Relaxed structures from a DFT study of N on O's site in amorphous Ga2O3

They can include metastable forms and reference structures, such as a clean host or a free molecule. Learned potentials proposed many of the starting structures, and made any amorphous part.

A periodic cell (Ga72NO107, charge +1), relaxed in r2SCAN:
180
Lattice="12.8044 0 0 0 12.8044 0 0 0 12.8044" pbc="T T T"
Ga 0.419 2.961 0.005
Ga 2.948 7.753 0.15
O 8.559 9.319 0.103
O 0.108 11.743 0.074
Ga 7.999 1.909 0.249
O 10.236 12.143 0.232
O 6.233 1.307 0.251
O 11.482 2.108 0.423
Ga 1.778 12.628 0.525
O 11.85 8.77 0.637
O 4.327 6.457 0.71
O 5.246 11.304 0.705
Ga 11.68 0.29 0.805
Ga 8.753 11.107 0.814
O 3.699 2.523 0.856
O 4.068 8.982 0.995
Ga 12.597 7.149 1.118
Ga 10.007 8.619 1.079
Ga 7.249 5.01 1.167
O 1.58 7.46 1.341
O 2.368 10.947 1.31
Ga 5.349 2.267 1.628
O 0.957 3.354 1.741
O 6.836 6.688 1.803
O 8.468 1.712 2.03
O 5.877 4.044 2.047
Ga 5.109 7.65 1.952
O 2.008 0.704 2.14
O 7.505 11.729 2.14
O 9.798 10.204 2.169
O 8.852 4.681 2.3
O 11.775 5.868 2.325
Ga 5.944 10.782 2.322
Ga 2.445 2.477 2.531
O 12.135 0.24 2.607
O 6.327 9.016 2.641
O 9.486 7.637 2.7
Ga 0.358 4.693 2.784
Ga 10.072 5.923 3.037
Ga 7.673 7.791 2.983
Ga 2.943 10.636 2.975
O 5.723 1.202 3.093
Ga 9.019 3.07 3.175
Ga 1.667 7.737 3.229
Ga 7.593 0.48 3.253
Ga 4.691 4.859 3.276
O 12.782 8.402 3.328
O 4.583 11.372 3.444
O 3.411 3.659 3.461
O 1.59 5.913 3.482
O 4.637 6.726 3.6
Ga 0.945 0.292 3.713
O 3.043 8.889 3.664
O 9.383 12.625 3.841
Ga 9.597 10.772 3.869
Ga 10.968 0.726 3.955
O 10.546 2.526 4.091
O 1.76 11.453 4.148
O 1.915 1.694 4.449
O 0.25 3.862 4.388
O 7.831 2.399 4.526
Ga 4.984 0.018 4.584
O 10.036 5.189 4.706
O 7.449 7.212 4.739
O 5.771 4.438 4.832
Ga 12.234 9.214 4.806
O 6.806 12.481 4.796
O 8.248 10.136 5.039
O 11.021 10.614 5.028
O 12.338 0.314 5.13
Ga 3.925 8.012 5.154
Ga 1.266 5.589 5.283
Ga 6.104 2.722 5.402
Ga 11.542 3.791 5.454
Ga 6.276 5.996 5.607
O 5.553 9.219 5.557
O 4.799 1.502 5.712
O 2.119 7.244 5.686
Ga 7.311 8.733 5.82
O 10.93 8.279 5.903
Ga 2.129 10.913 5.874
Ga 1.614 2.678 5.968
O 12.371 5.569 6.034
O 0.745 9.584 6.027
Ga 8.757 2.1 6.153
Ga 7.769 11.675 6.152
O 3.941 11.918 6.165
O 2.232 4.454 6.345
Ga 9.166 5.143 6.322
O 4.843 6.823 6.395
O 3.217 9.445 6.519
O 8.916 0.347 6.555
O 9.926 3.44 6.573
O 12.653 2.791 6.709
Ga 12.344 12.466 6.825
O 7.508 5.576 6.912
Ga 11.574 6.904 6.911
Ga 10.551 9.839 6.877
Ga 4.878 10.278 6.94
O 7.165 2.67 7
O 1.326 12.039 7.127
Ga 1.635 8.361 7.219
Ga 3.955 0.665 7.339
O 2.598 1.931 7.425
O 6.341 11.358 7.372
O 7.809 8.253 7.53
O 9.028 10.823 7.487
O 10.138 6.012 7.64
O 11.774 10.943 7.699
O 11.197 0.693 7.888
Ga 2.545 5.195 8.018
O 0.018 7.63 8.025
Ga 4.645 7.324 8.165
Ga 9.565 12.595 8.287
Ga 12.001 2.315 8.373
O 2.828 7.008 8.362
O 3.929 4.048 8.5
O 5.375 0.895 8.581
Ga 7.657 6.628 8.628
O 5.037 9.06 8.586
Ga 6.851 1.994 8.683
O 10.498 9.039 8.751
Ga 1.708 11.328 8.833
Ga 8.628 9.368 8.912
O 1.86 9.463 8.894
O 3.179 12.399 8.943
O 7.952 0.504 9.113
Ga 2.321 2.708 9.133
O 5.81 6.249 9.146
Ga 6.518 12.042 9.136
Ga 10.214 4.966 9.217
O 0.698 1.745 9.338
O 10.727 3.234 9.292
O 1.426 4.413 9.269
O 8.406 5.149 9.472
Ga 5.254 4.465 9.618
Ga 11.533 10.682 9.552
Ga 12.063 7.806 9.745
O 7.307 10.392 9.74
O 9.964 11.623 9.897
O 6.649 3.297 9.967
O 8.245 7.849 10.008
O 0.336 11.739 9.982
O 11.096 6.287 10.174
Ga 2.188 8.245 10.272
Ga 5.883 9.339 10.252
Ga 3.76 0.29 10.549
O 0.846 7.004 10.512
O 3.413 2.136 10.59
Ga 0.227 0.628 10.737
N 5.346 12.022 10.733
O 11.248 0.928 10.829
O 12.103 9.396 10.772
O 4.739 10.662 10.949
Ga 0.752 5.15 10.972
Ga 7.883 4.391 11.125
O 3.58 7.436 11.181
O 12.365 3.692 11.327
Ga 10.745 2.68 11.395
O 4.68 4.713 11.354
Ga 9.616 12.753 11.357
O 9.021 1.718 11.583
O 9.757 4.332 11.574
O 6.117 8.202 11.647
Ga 5.207 6.499 11.847
Ga 7.993 7.749 11.872
O 1.942 9.316 11.947
Ga 10.721 5.839 11.97
O 7.116 5.942 12.031
O 2.962 12.208 11.972
Ga 3.495 3.425 12.052
O 1.095 1.286 12.246
O 1.888 4.239 12.15
O 7.963 12.044 12.165
Ga 0.175 9.934 12.375
Ga 6.205 12.378 12.41
O 12.425 5.916 12.587
Ga 3.663 10.568 12.742
O 7.494 3.63 12.787
O 9.603 7.045 12.763

A periodic cell (Ga72NO107, charge +1), relaxed in HSE06:
180
Lattice="12.8044 0 0 0 12.8044 0 0 0 12.8044" pbc="T T T"
Ga 0.423 2.942 0.004
O 8.56 9.31 0.1
O 0.113 11.723 0.099
Ga 2.944 7.773 0.151
O 10.245 12.13 0.235
O 6.248 1.313 0.255
Ga 8.005 1.925 0.261
O 11.496 2.088 0.421
Ga 1.78 12.618 0.524
O 11.841 8.757 0.635
O 4.322 6.474 0.704
O 5.275 11.315 0.71
Ga 11.685 0.276 0.814
O 3.71 2.521 0.848
Ga 8.76 11.093 0.812
O 4.078 8.989 0.984
Ga 12.601 7.143 1.104
Ga 9.999 8.604 1.075
Ga 7.25 5.001 1.181
O 1.579 7.455 1.343
O 2.401 10.959 1.322
Ga 5.348 2.26 1.632
O 0.959 3.368 1.734
O 6.828 6.673 1.805
O 8.465 1.715 2.042
Ga 5.106 7.645 1.953
O 1.991 0.712 2.133
O 5.881 4.033 2.055
O 7.518 11.714 2.146
O 9.786 10.185 2.173
O 8.854 4.67 2.314
O 11.779 5.869 2.311
Ga 5.955 10.775 2.326
Ga 2.434 2.48 2.525
O 12.132 0.241 2.615
O 6.33 9.006 2.627
O 9.472 7.615 2.684
Ga 0.359 4.699 2.784
Ga 10.079 5.914 3.032
Ga 7.665 7.775 2.979
Ga 2.954 10.64 2.99
O 5.73 1.183 3.081
Ga 7.596 0.468 3.245
Ga 9.015 3.063 3.192
Ga 1.66 7.739 3.226
Ga 4.695 4.854 3.279
O 12.788 8.413 3.34
O 3.424 3.648 3.438
O 4.599 11.367 3.448
O 1.58 5.92 3.491
O 4.631 6.719 3.589
Ga 0.943 0.293 3.713
O 3.04 8.887 3.663
O 9.388 12.621 3.843
Ga 9.591 10.77 3.867
Ga 10.969 0.723 3.964
O 10.54 2.517 4.1
O 1.78 11.468 4.159
O 1.889 1.711 4.44
O 0.234 3.88 4.385
O 7.823 2.418 4.541
Ga 5.002 0.018 4.582
O 10.046 5.197 4.705
O 7.434 7.221 4.735
O 5.76 4.442 4.844
Ga 12.235 9.216 4.816
O 6.818 12.487 4.796
O 8.244 10.143 5.045
O 11.01 10.6 5.026
O 12.336 0.295 5.133
Ga 3.916 8.016 5.158
Ga 1.26 5.595 5.288
Ga 6.102 2.732 5.418
Ga 11.539 3.797 5.456
Ga 6.275 6 5.609
O 5.546 9.223 5.559
O 4.807 1.498 5.707
O 2.119 7.247 5.692
Ga 7.302 8.74 5.814
O 10.94 8.284 5.916
Ga 2.128 10.915 5.883
Ga 1.61 2.68 5.97
O 12.373 5.574 6.044
O 0.75 9.585 6.029
Ga 8.746 2.11 6.16
Ga 7.772 11.683 6.157
O 3.945 11.919 6.173
O 2.218 4.454 6.348
Ga 9.175 5.152 6.318
O 4.848 6.837 6.388
O 3.217 9.45 6.52
O 8.908 0.36 6.565
O 9.919 3.447 6.563
O 12.649 2.791 6.703
Ga 12.346 12.465 6.831
O 7.518 5.586 6.898
Ga 11.577 6.908 6.917
Ga 10.547 9.845 6.877
Ga 4.879 10.282 6.937
O 7.157 2.673 7.011
O 1.323 12.027 7.138
Ga 1.637 8.362 7.224
Ga 3.958 0.663 7.338
O 2.601 1.93 7.421
O 6.341 11.362 7.372
O 7.802 8.255 7.521
O 9.029 10.836 7.482
O 10.145 6.01 7.637
O 11.769 10.946 7.697
O 11.197 0.693 7.886
Ga 2.547 5.186 8.021
O 0.012 7.644 8.028
Ga 4.639 7.331 8.157
Ga 9.562 12.602 8.288
Ga 11.999 2.316 8.367
O 2.831 6.996 8.351
O 3.93 4.046 8.503
O 5.372 0.892 8.579
Ga 7.65 6.63 8.621
O 5.035 9.062 8.583
Ga 6.841 1.996 8.69
O 10.482 9.056 8.746
Ga 1.705 11.322 8.843
Ga 8.617 9.368 8.898
O 1.869 9.458 8.903
O 3.169 12.398 8.954
O 7.945 0.51 9.111
Ga 2.323 2.699 9.133
O 5.805 6.249 9.123
Ga 6.518 12.046 9.136
Ga 10.209 4.968 9.216
O 0.694 1.745 9.33
O 10.743 3.247 9.285
O 1.436 4.402 9.273
O 8.405 5.159 9.469
Ga 11.518 10.676 9.545
Ga 5.252 4.476 9.616
Ga 12.074 7.797 9.749
O 7.303 10.392 9.726
O 9.969 11.641 9.896
O 6.649 3.313 9.96
O 8.233 7.853 9.996
O 0.327 11.736 9.983
O 11.086 6.295 10.166
Ga 5.882 9.344 10.243
Ga 2.174 8.246 10.289
O 0.849 6.983 10.496
Ga 3.764 0.282 10.551
O 3.413 2.126 10.588
Ga 0.219 0.629 10.723
N 5.353 12.018 10.739
O 11.246 0.934 10.828
O 12.1 9.392 10.761
Ga 0.757 5.133 10.973
O 4.77 10.68 10.962
Ga 7.882 4.407 11.124
O 3.572 7.447 11.185
O 12.362 3.69 11.341
O 4.671 4.721 11.346
Ga 10.748 2.679 11.4
Ga 9.625 12.753 11.369
O 9.033 1.712 11.608
O 9.759 4.333 11.556
O 6.115 8.197 11.626
Ga 5.199 6.505 11.848
Ga 7.989 7.747 11.858
Ga 3.5 3.419 12.045
Ga 10.718 5.841 11.957
O 7.107 5.946 12.023
O 1.912 9.295 11.957
O 2.977 12.202 11.981
O 1.887 4.215 12.14
O 1.089 1.266 12.237
O 7.975 12.037 12.17
Ga 0.159 9.925 12.374
Ga 6.223 12.389 12.407
O 12.42 5.925 12.57
O 9.598 7.043 12.744
O 7.511 3.644 12.789
Ga 3.697 10.589 12.766

A periodic cell (Ga72NO107, net moment 1 μB), relaxed in r2SCAN:
180
Lattice="12.8044 0 0 0 12.8044 0 0 0 12.8044" pbc="T T T"
O 8.544 9.34 0.076
O 0.129 11.758 0.075
Ga 8.019 1.898 0.234
O 10.274 12.136 0.223
O 6.258 1.305 0.317
Ga 2.922 7.615 0.29
O 11.517 2.123 0.421
O 5.319 11.113 0.47
Ga 1.832 12.622 0.5
O 11.814 8.802 0.715
Ga 11.708 0.304 0.8
O 3.708 2.501 0.839
O 4.369 6.364 0.818
Ga 8.755 11.129 0.791
Ga 7.277 5.024 1.144
Ga 9.968 8.614 1.069
O 4.029 8.909 1.092
Ga 12.597 7.2 1.227
O 2.431 10.963 1.276
O 1.577 7.413 1.497
Ga 5.352 2.294 1.639
O 0.971 3.352 1.75
O 6.869 6.685 1.836
O 8.517 1.69 2.004
O 5.912 4.056 2.027
Ga 5.135 7.639 1.988
O 2.007 0.7 2.126
O 7.455 11.758 2.071
O 9.733 10.196 2.166
Ga 5.923 10.753 2.183
O 8.88 4.673 2.29
O 11.77 5.838 2.339
Ga 2.457 2.466 2.523
O 12.133 0.244 2.61
O 6.352 9.026 2.638
O 9.507 7.634 2.712
Ga 0.357 4.675 2.805
Ga 2.956 10.606 2.942
Ga 7.698 7.809 2.996
O 5.736 1.23 3.099
Ga 9.036 3.054 3.145
Ga 10.073 5.915 3.059
Ga 7.589 0.476 3.218
Ga 4.708 4.878 3.237
O 4.6 11.394 3.324
O 3.496 3.604 3.427
Ga 1.662 7.696 3.4
O 12.752 8.329 3.401
O 1.607 5.845 3.529
O 4.651 6.731 3.625
Ga 0.948 0.282 3.697
O 3.031 8.906 3.714
O 9.375 12.607 3.8
Ga 9.581 10.759 3.869
Ga 10.961 0.703 3.966
O 10.524 2.499 4.123
O 1.769 11.442 4.118
O 1.896 1.704 4.43
O 0.213 3.845 4.409
O 7.832 2.388 4.47
Ga 4.983 12.796 4.54
O 10.023 5.184 4.73
O 7.46 7.228 4.746
O 5.794 4.437 4.791
O 6.807 12.484 4.771
Ga 12.196 9.197 4.855
O 10.995 10.606 5.029
O 12.342 0.297 5.13
O 8.244 10.136 5.052
Ga 3.953 8.024 5.155
Ga 6.093 2.699 5.32
Ga 1.242 5.578 5.324
Ga 11.52 3.797 5.482
O 5.537 9.238 5.533
O 4.767 1.5 5.639
Ga 6.296 5.983 5.583
O 2.088 7.266 5.626
Ga 7.287 8.744 5.827
O 10.885 8.281 5.941
Ga 2.112 10.892 5.851
Ga 1.589 2.677 5.957
O 0.735 9.569 6.041
Ga 8.766 2.111 6.093
O 12.351 5.585 6.067
Ga 7.761 11.701 6.138
O 3.933 11.91 6.107
O 2.225 4.444 6.356
Ga 9.166 5.141 6.359
O 4.864 6.814 6.357
O 8.954 0.362 6.493
O 3.203 9.446 6.53
O 9.922 3.439 6.595
O 12.645 2.8 6.723
Ga 12.348 12.46 6.832
O 7.169 2.699 6.919
O 7.507 5.594 6.919
Ga 10.465 9.845 6.909
Ga 4.867 10.275 6.941
Ga 11.556 6.926 6.96
O 1.329 12.02 7.121
Ga 3.944 0.677 7.271
Ga 1.657 8.358 7.263
O 6.322 11.376 7.345
O 2.577 1.93 7.404
O 7.778 8.278 7.538
O 8.951 10.882 7.5
O 10.134 6.014 7.673
O 11.729 10.953 7.678
O 11.208 0.708 7.887
Ga 2.558 5.193 8.028
O 0.011 7.662 8.041
Ga 4.665 7.31 8.123
O 2.853 6.997 8.264
Ga 9.569 12.626 8.259
O 5.391 0.955 8.419
Ga 12.007 2.321 8.39
O 3.94 4.043 8.501
O 5.069 9.041 8.504
Ga 6.856 2.037 8.608
Ga 7.656 6.65 8.637
O 10.38 9.124 8.738
Ga 1.73 11.319 8.836
O 1.84 9.459 8.931
O 3.206 12.399 8.915
O 7.966 0.551 9.033
Ga 8.513 9.414 8.954
Ga 2.323 2.714 9.119
O 5.809 6.243 9.132
Ga 6.526 12.093 9.083
O 0.706 1.75 9.344
O 10.762 3.266 9.319
O 1.442 4.422 9.284
Ga 10.242 5.005 9.275
O 8.423 5.175 9.485
Ga 11.478 10.641 9.53
Ga 5.265 4.467 9.621
Ga 12.286 7.775 9.833
O 7.125 10.399 9.794
O 6.677 3.307 9.928
O 9.952 11.664 9.89
O 8.254 7.854 10.01
O 0.323 11.726 9.957
O 11.184 6.321 10.184
Ga 5.631 9.377 10.309
Ga 3.751 0.3 10.534
O 1.042 7.051 10.505
Ga 2.424 8.501 10.463
O 3.395 2.149 10.573
Ga 0.248 0.605 10.731
N 5.518 12.499 10.654
O 11.282 0.96 10.832
O 12.059 9.388 10.787
O 3.97 9.891 10.873
Ga 0.838 5.223 11.004
Ga 7.904 4.402 11.124
O 3.485 7.215 11.341
Ga 10.786 2.723 11.393
O 12.391 3.78 11.375
O 4.74 4.668 11.377
Ga 9.655 12.788 11.354
O 9.06 1.753 11.572
O 9.796 4.387 11.556
O 6.094 8.173 11.631
Ga 5.186 6.476 11.909
Ga 7.961 7.768 11.854
Ga 3.517 3.41 12.04
Ga 10.771 5.891 11.983
O 3.019 12.198 11.95
O 7.122 5.939 12.06
O 1.803 9.228 12.134
O 1.123 1.288 12.233
O 1.927 4.256 12.179
O 7.999 12.107 12.165
Ga 0.098 9.934 12.415
Ga 6.224 12.415 12.379
O 12.469 6.054 12.601
Ga 3.609 10.43 12.653
Ga 0.457 2.971 12.803
O 7.539 3.627 12.777
O 9.59 7.058 12.754

A periodic cell (Ga72NO107, net moment 1 μB), relaxed in HSE06:
180
Lattice="12.8044 0 0 0 12.8044 0 0 0 12.8044" pbc="T T T"
O 8.548 9.328 0.076
O 0.131 11.741 0.098
Ga 8.024 1.914 0.246
O 10.276 12.131 0.228
O 6.274 1.307 0.319
Ga 2.924 7.625 0.293
O 11.529 2.106 0.419
O 5.333 11.117 0.474
Ga 1.832 12.614 0.499
O 11.809 8.786 0.707
Ga 11.712 0.292 0.809
O 3.719 2.499 0.83
O 4.369 6.372 0.814
Ga 8.761 11.113 0.789
Ga 9.965 8.601 1.065
O 4.034 8.908 1.095
Ga 7.276 5.016 1.154
Ga 12.6 7.187 1.198
O 2.454 10.97 1.285
O 1.573 7.401 1.49
Ga 5.35 2.286 1.642
O 0.973 3.367 1.744
O 6.861 6.669 1.843
O 8.51 1.692 2.016
O 5.917 4.043 2.035
Ga 5.131 7.632 1.993
O 1.992 0.706 2.12
O 7.462 11.742 2.068
O 9.726 10.179 2.17
Ga 5.927 10.743 2.185
O 8.882 4.662 2.301
O 11.776 5.843 2.326
Ga 2.446 2.468 2.517
O 12.129 0.247 2.618
O 6.356 9.015 2.625
O 9.494 7.612 2.694
Ga 0.359 4.682 2.805
Ga 7.692 7.794 2.992
Ga 2.963 10.609 2.953
O 5.738 1.199 3.078
Ga 10.081 5.906 3.05
Ga 7.588 0.46 3.207
Ga 9.028 3.047 3.161
Ga 4.714 4.87 3.242
O 4.611 11.384 3.331
O 3.508 3.592 3.403
Ga 1.651 7.701 3.388
O 12.756 8.348 3.414
O 1.596 5.856 3.538
O 4.645 6.721 3.619
Ga 0.944 0.283 3.699
O 3.024 8.902 3.711
O 9.378 12.6 3.799
Ga 9.578 10.755 3.868
Ga 10.96 0.699 3.974
O 10.511 2.489 4.135
O 1.787 11.455 4.128
O 1.869 1.721 4.421
O 0.195 3.864 4.405
O 7.82 2.409 4.485
Ga 4.999 12.797 4.535
O 10.034 5.196 4.727
O 7.448 7.238 4.742
O 5.784 4.442 4.806
O 6.817 12.488 4.768
Ga 12.199 9.2 4.87
O 10.984 10.592 5.031
O 12.338 0.277 5.133
O 8.24 10.143 5.056
Ga 3.939 8.028 5.159
Ga 6.094 2.713 5.346
Ga 1.237 5.589 5.329
Ga 11.518 3.806 5.486
O 5.529 9.239 5.535
O 4.779 1.499 5.631
Ga 6.295 5.991 5.584
O 2.089 7.27 5.636
Ga 7.279 8.753 5.82
Ga 2.113 10.896 5.86
Ga 1.584 2.68 5.959
O 10.898 8.288 5.961
O 0.742 9.573 6.048
Ga 8.759 2.123 6.097
O 12.355 5.592 6.08
Ga 7.764 11.711 6.139
O 3.938 11.916 6.114
O 2.211 4.445 6.356
Ga 9.177 5.156 6.352
O 4.868 6.827 6.35
O 8.944 0.378 6.499
O 3.203 9.452 6.528
O 9.916 3.451 6.583
O 12.641 2.8 6.717
Ga 12.349 12.455 6.838
O 7.167 2.705 6.933
O 7.52 5.609 6.905
Ga 10.458 9.852 6.913
Ga 4.868 10.279 6.938
Ga 11.563 6.931 6.973
O 1.326 12.012 7.132
Ga 3.951 0.68 7.267
Ga 1.661 8.361 7.27
O 6.322 11.378 7.342
O 2.583 1.931 7.398
O 7.766 8.284 7.53
O 8.95 10.898 7.495
O 10.142 6.013 7.671
O 11.724 10.953 7.681
O 11.207 0.707 7.882
Ga 2.561 5.185 8.027
Ga 4.66 7.314 8.114
O 0.013 7.673 8.053
O 2.857 6.986 8.254
Ga 9.566 12.633 8.259
O 5.392 0.951 8.416
Ga 12.004 2.321 8.382
O 3.944 4.045 8.5
O 5.058 9.042 8.504
Ga 6.849 2.038 8.615
Ga 7.651 6.654 8.631
O 10.353 9.147 8.737
Ga 1.728 11.317 8.846
Ga 8.494 9.418 8.943
O 1.855 9.457 8.941
O 3.198 12.402 8.929
O 7.961 0.557 9.03
Ga 2.323 2.705 9.116
O 5.807 6.244 9.109
Ga 6.525 12.101 9.077
O 0.702 1.749 9.333
O 10.773 3.275 9.31
O 1.453 4.412 9.284
Ga 10.241 5.005 9.271
O 8.427 5.191 9.485
Ga 11.464 10.634 9.527
Ga 5.265 4.477 9.617
Ga 12.312 7.761 9.848
O 7.106 10.402 9.782
O 6.68 3.324 9.918
O 9.958 11.68 9.89
O 8.239 7.862 9.999
O 0.319 11.725 9.96
O 11.185 6.324 10.175
Ga 5.623 9.373 10.305
Ga 3.75 0.299 10.541
O 1.057 7.033 10.51
Ga 2.43 8.513 10.481
O 3.393 2.146 10.569
Ga 0.24 0.608 10.717
N 5.527 12.514 10.662
O 11.279 0.964 10.831
O 12.067 9.383 10.775
O 3.971 9.888 10.89
Ga 0.843 5.205 11.003
Ga 7.904 4.417 11.122
O 3.488 7.226 11.349
Ga 10.79 2.719 11.395
O 12.392 3.77 11.382
O 4.733 4.675 11.367
Ga 9.66 12.785 11.365
O 9.797 4.384 11.539
O 9.07 1.745 11.597
O 6.095 8.166 11.616
Ga 7.96 7.768 11.842
Ga 5.184 6.479 11.913
Ga 3.521 3.407 12.034
Ga 10.766 5.89 11.965
O 3.033 12.201 11.963
O 7.118 5.941 12.059
O 1.793 9.221 12.144
O 1.115 1.27 12.224
O 1.926 4.233 12.17
O 8.008 12.088 12.164
Ga 0.091 9.928 12.413
Ga 6.242 12.418 12.388
O 12.46 6.047 12.582
O 9.59 7.057 12.734
Ga 3.627 10.438 12.664
Ga 0.459 2.953 12.802
O 7.553 3.639 12.776

A periodic cell (Ga72NO107, charge -1), relaxed in r2SCAN:
180
Lattice="12.8044 0 0 0 12.8044 0 0 0 12.8044" pbc="T T T"
Ga 0.468 2.998 0.001
O 8.54 9.405 0.035
Ga 7.947 1.818 0.135
O 0.149 11.774 0.062
O 6.161 1.276 0.178
O 10.311 12.136 0.183
Ga 2.901 7.606 0.304
O 11.523 2.148 0.426
O 5.316 11.083 0.489
Ga 1.863 12.649 0.484
O 11.787 8.806 0.722
Ga 11.735 0.323 0.779
O 3.693 2.53 0.844
O 4.395 6.382 0.813
Ga 8.768 11.171 0.778
Ga 9.935 8.632 1.046
Ga 7.244 5.004 1.119
O 3.981 8.905 1.147
Ga 12.585 7.209 1.22
O 2.42 10.98 1.28
O 1.573 7.326 1.517
Ga 5.354 2.252 1.576
O 0.976 3.391 1.751
O 8.438 1.677 1.938
O 6.851 6.636 1.879
O 5.91 4.01 2.033
Ga 5.12 7.63 2.012
O 2.017 0.727 2.119
O 9.752 10.212 2.141
O 7.471 11.719 2.087
Ga 5.927 10.739 2.186
O 8.877 4.661 2.254
O 11.769 5.85 2.346
Ga 2.47 2.497 2.507
O 12.144 0.261 2.595
O 6.354 9.005 2.629
O 9.492 7.634 2.693
Ga 0.354 4.69 2.833
Ga 2.964 10.597 2.937
O 5.71 1.168 3.023
Ga 10.058 5.907 3.032
Ga 7.688 7.783 3.006
Ga 8.999 3.027 3.078
Ga 7.571 0.464 3.184
Ga 4.72 4.87 3.236
O 4.607 11.367 3.34
O 3.446 3.663 3.446
Ga 1.669 7.694 3.388
O 12.773 8.36 3.379
O 1.584 5.859 3.592
Ga 0.962 0.305 3.688
O 4.647 6.728 3.655
O 3.017 8.908 3.747
Ga 9.579 10.768 3.842
O 9.379 12.616 3.756
Ga 10.962 0.711 3.946
O 10.465 2.492 4.107
O 1.78 11.458 4.108
O 1.912 1.715 4.437
O 7.799 2.408 4.436
O 0.184 3.815 4.405
Ga 4.992 -0.001 4.523
O 10.015 5.223 4.719
O 5.778 4.463 4.814
O 7.449 7.243 4.763
Ga 12.216 9.223 4.832
O 6.818 12.504 4.757
O 8.248 10.148 5.027
O 11.009 10.629 4.992
O 12.344 0.323 5.114
Ga 3.943 8.069 5.211
Ga 6.101 2.733 5.348
Ga 1.252 5.616 5.381
Ga 11.518 3.82 5.495
O 5.542 9.286 5.547
O 4.788 1.516 5.618
Ga 6.259 6.021 5.603
O 2.1 7.284 5.693
Ga 7.287 8.773 5.828
Ga 2.123 10.91 5.842
O 10.899 8.309 5.913
Ga 8.782 2.132 6.036
Ga 1.601 2.697 5.959
O 0.743 9.588 6.032
O 12.342 5.596 6.064
Ga 7.79 11.727 6.119
O 3.955 11.935 6.096
Ga 9.144 5.164 6.335
O 8.995 0.39 6.447
O 2.233 4.466 6.385
O 4.88 6.895 6.425
O 3.21 9.482 6.548
O 9.92 3.467 6.574
O 12.659 2.823 6.733
Ga 12.369 12.501 6.821
O 7.193 2.699 6.911
O 7.486 5.592 6.917
Ga 11.541 6.948 6.941
Ga 10.499 9.884 6.875
Ga 4.889 10.34 6.962
O 1.341 12.043 7.103
Ga 3.973 0.692 7.271
Ga 1.655 8.385 7.288
O 6.367 11.436 7.336
O 2.604 1.945 7.391
O 9.004 10.913 7.449
O 7.788 8.27 7.526
O 10.116 6.037 7.651
O 11.756 10.986 7.662
O 11.236 0.742 7.882
O 0.007 7.659 8.023
Ga 2.62 5.224 8.053
Ga 4.697 7.445 8.204
Ga 9.596 12.651 8.223
O 2.895 7.035 8.317
Ga 12.043 2.347 8.407
O 5.369 0.988 8.468
O 3.988 4.043 8.485
Ga 6.849 2.045 8.601
Ga 7.653 6.638 8.636
O 5.068 9.198 8.552
O 10.433 9.133 8.701
Ga 1.737 11.323 8.822
Ga 8.575 9.35 8.94
O 1.791 9.463 8.942
O 3.203 12.401 8.874
O 8.007 0.59 9.002
Ga 2.394 2.698 9.124
Ga 6.629 12.08 9.106
O 5.813 6.283 9.151
O 0.747 1.773 9.344
O 10.789 3.301 9.312
O 1.51 4.421 9.298
Ga 10.236 5.026 9.255
O 8.416 5.142 9.459
Ga 11.505 10.678 9.515
Ga 5.283 4.49 9.63
Ga 12.258 7.804 9.809
O 7.313 10.381 9.765
O 6.68 3.313 9.926
O 9.991 11.712 9.867
O 0.338 11.752 9.947
O 8.35 7.788 9.992
O 11.155 6.353 10.164
Ga 5.586 9.76 10.389
Ga 3.915 0.187 10.478
O 1.006 7.046 10.468
Ga 2.389 8.478 10.498
O 3.464 2.081 10.568
N 5.496 11.984 10.582
Ga 0.29 0.629 10.727
O 11.325 1.004 10.831
O 12.039 9.414 10.781
O 3.811 9.758 10.938
Ga 0.86 5.226 10.988
Ga 7.901 4.413 11.121
Ga 9.704 0.027 11.327
Ga 10.795 2.763 11.399
O 12.403 3.801 11.37
O 4.744 4.679 11.376
O 3.42 7.137 11.367
O 9.087 1.793 11.529
O 6.079 8.279 11.549
O 9.791 4.421 11.564
Ga 7.917 7.831 11.803
Ga 5.175 6.545 11.874
O 3.057 12.218 11.949
Ga 3.534 3.384 12.003
Ga 10.744 5.946 11.963
O 7.095 5.971 12.048
O 1.128 1.31 12.246
O 1.942 4.241 12.16
O 1.713 9.14 12.197
O 8.012 12.28 12.236
Ga 6.179 12.338 12.257
Ga 0.065 9.941 12.427
O 12.441 6.08 12.588
O 9.549 7.1 12.733
Ga 3.592 10.434 12.673
O 7.512 3.601 12.751
